Relaxed crystal structures

PrRh2P2 (P4/nmm), relaxed in r2SCAN:
{"group": "P4/nmm", "origin": 2, "cell": {"a": 4.17, "c": 9.581}, "sites": [["Pr", "2c", 0.25, 0.25, 0.2578], ["Rh", "2a", 0.75, 0.25, 0], ["Rh", "2c", 0.25, 0.25, 0.6105], ["P", "2b", 0.75, 0.25, 0.5], ["P", "2c", 0.25, 0.25, 0.8626]]}

PrRu2P2 (I4/mmm), relaxed in LDA:
{"group": "I4/mmm", "cell": {"a": 4.015, "c": 9.878}, "sites": [["Pr", "2a", 0, 0, 0], ["Ru", "4d", 0, 0.5, 0.25], ["P", "4e", 0, 0, 0.3685]]}

PrIr2P2 (P4/nmm), relaxed in r2SCAN:
{"group": "P4/nmm", "origin": 2, "cell": {"a": 4.172, "c": 9.613}, "sites": [["Pr", "2c", 0.25, 0.25, 0.2573], ["Ir", "2a", 0.75, 0.25, 0], ["Ir", "2c", 0.25, 0.25, 0.6116], ["P", "2b", 0.75, 0.25, 0.5], ["P", "2c", 0.25, 0.25, 0.8606]]}

YRu2P2 (I4/mmm), relaxed in LDA:
{"group": "I4/mmm", "cell": {"a": 3.983, "c": 9.435}, "sites": [["Y", "2a", 0, 0, 0], ["Ru", "4d", 0, 0.5, 0.25], ["P", "4e", 0, 0, 0.3753]]}

ThCu2P2 (P-3m1), relaxed in LDA:
{"group": "P-3m1", "cell": {"a": 3.931, "c": 6.382}, "sites": [["Th", "1a", 0, 0, 0], ["Cu", "2d", "1/3", "2/3", 0.6401], ["P", "2d", "1/3", "2/3", 0.2729]]}

NbCu2P2 (P-3m1), relaxed in LDA:
{"group": "P-3m1", "cell": {"a": 3.644, "c": 6.035}, "sites": [["Nb", "1a", 0, 0, 0], ["Cu", "2d", "1/3", "2/3", 0.6346], ["P", "2d", "1/3", "2/3", 0.2466]]}
